Relaxed structures: P63/mmc Co(10-10) on P42/nmc ZrO2(001)

4 cells of Co(10-10) on 3 of ZrO2(001), with [1-210] along [110]; the film is strained by +3.1% and −4.7% in the plane and +0.9% along its normal. The learned potential PET-MAD placed the film on the substrate, for up to three pairs of terminations. DFT then relaxed up to 6 Å on each side of the interface, with the rest of the substrate held and the rest of the film rigid, and the same atoms of each slab alone.

The interface (Co48O42Zr21), relaxed in r2SCAN+rVV10:
111
Lattice="3.5958 3.5958 0 -7.1917 3.5958 0 0 0 44.8" pbc="T T F"
O -5.412 3.603 7.056
O -1.817 3.603 7.056
O 1.779 3.604 7.056
Zr -1.815 1.804 8.003
Zr 1.781 1.804 8.003
Zr -1.815 5.4 8.003
O -3.612 1.808 8.941
O -0.016 1.808 8.941
O -3.612 5.404 8.941
O -5.41 3.605 9.673
O -1.814 3.605 9.673
O 1.781 3.605 9.673
Zr -3.615 3.597 10.643
Zr -0.019 3.597 10.643
Zr 3.577 3.597 10.643
O -0.006 1.799 11.648
O -3.602 5.395 11.648
O -0.006 5.395 11.648
O -5.395 3.596 12.253
O -1.799 3.596 12.253
O 1.796 3.596 12.253
Zr -1.798 1.798 13.262
Zr 1.798 1.798 13.262
Zr -1.798 5.394 13.262
O -3.596 1.798 14.303
O 0 1.798 14.303
O -3.596 5.394 14.303
O -5.394 3.596 14.822
O -1.798 3.596 14.822
O 1.798 3.596 14.822
Zr 0 0 15.863
Zr -3.596 3.596 15.863
Zr 0 3.596 15.863
O -3.596 1.798 16.904
O 0 1.798 16.904
O -3.596 5.394 16.904
O -5.394 3.596 17.423
O -1.798 3.596 17.423
O 1.798 3.596 17.423
Zr -1.798 1.798 18.464
Zr 1.798 1.798 18.464
Zr -1.798 5.394 18.464
O -3.59 1.815 19.495
O -0.002 1.779 19.482
O -3.604 5.355 19.469
O -1.782 3.605 20.025
O -5.431 3.531 20.092
O 1.77 3.601 20.057
Zr -3.577 3.591 21.02
Zr -0.012 3.615 21.084
Zr 3.554 3.555 21.103
O -3.958 5.316 21.977
O -0.043 1.814 22.051
O -0.077 5.43 22.106
O -1.889 3.651 22.652
O 1.782 3.615 22.754
O -5.752 3.489 22.854
Zr -1.846 1.839 23.618
Zr 1.687 1.759 23.667
Zr -1.784 5.361 23.789
O -3.674 4.895 24.448
O -0.108 2.27 24.556
O 0.033 5.194 24.683
Co -3.507 5.484 26.226
Co -0.791 2.724 26.295
Co 0.923 4.563 26.315
Co -5.359 3.639 26.435
Co -0.397 0.497 27.021
Co 1.453 2.314 27.005
Co -3.07 3.196 27.049
Co -1.334 4.969 27.022
Co -1.725 1.86 28.428
Co 0.059 3.657 28.434
Co -4.408 4.577 28.445
Co -2.63 6.357 28.478
Co 0.525 1.418 29.134
Co -3.979 2.307 29.136
Co 2.311 3.22 29.141
Co -2.176 4.106 29.151
Co -0.829 2.75 30.589
Co -5.328 3.658 30.599
Co 0.958 4.557 30.588
Co -3.533 5.454 30.597
Co -0.385 0.512 31.282
Co 1.415 2.313 31.286
Co -3.083 3.204 31.286
Co -1.289 5.001 31.286
Co -1.735 1.857 32.723
Co 0.063 3.655 32.723
Co -4.432 4.554 32.723
Co -2.634 6.352 32.723
Co 0.512 1.408 33.441
Co -3.982 2.307 33.441
Co 2.31 3.206 33.441
Co -2.184 4.104 33.441
Co -0.836 2.756 34.878
Co -5.331 3.655 34.878
Co 0.962 4.554 34.878
Co -3.533 5.453 34.878
Co -0.387 0.509 35.596
Co 1.411 2.307 35.596
Co -3.083 3.205 35.596
Co -1.286 5.004 35.596
Co -1.735 1.857 37.033
Co 0.063 3.655 37.033
Co -4.432 4.554 37.033
Co -2.634 6.352 37.033
Co 0.512 1.408 37.751
Co -3.982 2.307 37.751
Co 2.31 3.206 37.751
Co -2.184 4.104 37.751

The strained slab of P63/mmc Co(10-10) alone (Co48), relaxed in r2SCAN+rVV10:
48
Lattice="3.5958 3.5958 0 -7.1917 3.5958 0 0 0 25.6" pbc="T T F"
Co -0.85 2.749 7.162
Co -5.345 3.648 7.162
Co 0.948 4.547 7.162
Co -3.547 5.446 7.162
Co -0.4 0.501 7.777
Co 1.397 2.299 7.777
Co -3.097 3.198 7.777
Co -1.299 4.996 7.777
Co -1.749 1.85 9.231
Co 0.049 3.648 9.231
Co -4.446 4.547 9.231
Co -2.648 6.345 9.231
Co 0.499 1.4 9.919
Co -3.996 2.299 9.919
Co 2.296 3.198 9.919
Co -2.198 4.097 9.919
Co -0.85 2.749 11.386
Co -5.345 3.648 11.386
Co 0.948 4.547 11.386
Co -3.547 5.446 11.386
Co -0.4 0.501 12.073
Co 1.397 2.299 12.073
Co -3.097 3.198 12.073
Co -1.299 4.996 12.073
Co -1.749 1.85 13.518
Co 0.049 3.648 13.518
Co -4.446 4.547 13.518
Co -2.648 6.345 13.518
Co 0.499 1.4 14.237
Co -3.996 2.299 14.237
Co 2.296 3.198 14.237
Co -2.198 4.097 14.237
Co -0.85 2.749 15.673
Co -5.345 3.648 15.673
Co 0.948 4.547 15.673
Co -3.547 5.446 15.673
Co -0.4 0.501 16.391
Co 1.397 2.299 16.391
Co -3.097 3.198 16.391
Co -1.299 4.996 16.391
Co -1.749 1.85 17.828
Co 0.049 3.648 17.828
Co -4.446 4.547 17.828
Co -2.648 6.345 17.828
Co 0.499 1.4 18.546
Co -3.996 2.299 18.546
Co 2.296 3.198 18.546
Co -2.198 4.097 18.546
